Relaxed structures: ZrSe2 on HfSSe

In the stack, the two sheets are strained by up to about 3% to share a cell.

The stack (Hf7S7Se21Zr7), relaxed in r2SCAN+rVV10:
42
Lattice="9.9036 0 0 4.9518 8.5768 0 0 0 23.5479" pbc="T T F"
S 4.243 0.818 7.025
S 10.613 2.042 7.025
S 7.074 3.265 7.025
S 3.539 4.493 7.025
S 9.905 5.718 7.025
S 6.365 6.941 7.025
S 12.733 8.171 7.025
Hf 0 0 8.385
Hf 6.366 1.225 8.384
Hf 2.83 2.452 8.385
Hf 9.197 3.676 8.386
Hf 5.66 4.9 8.385
Hf 12.025 6.126 8.386
Hf 8.489 7.351 8.385
Se 2.12 0.412 9.962
Se 8.486 1.631 9.968
Se 4.953 2.859 9.975
Se 11.317 4.084 9.973
Se 7.785 5.312 9.969
Se 4.247 6.531 9.961
Se 10.611 7.759 9.973
Se 5.97 0.988 13.387
Se 9.51 2.214 13.394
Se 3.14 3.437 13.388
Se 6.673 4.66 13.392
Se 10.213 5.887 13.387
Se 13.748 7.117 13.4
Se 7.386 8.335 13.4
Zr 0.31 0.171 14.98
Zr 3.847 1.396 14.981
Zr 7.384 2.62 14.982
Zr 10.921 3.846 14.983
Zr 4.555 5.071 14.981
Zr 8.091 6.297 14.98
Zr 11.627 7.521 14.98
Se 8.091 0.579 16.571
Se 1.725 1.804 16.571
Se 5.262 3.029 16.572
Se 8.799 4.254 16.571
Se 12.335 5.479 16.571
Se 5.969 6.704 16.571
Se 9.506 7.93 16.571
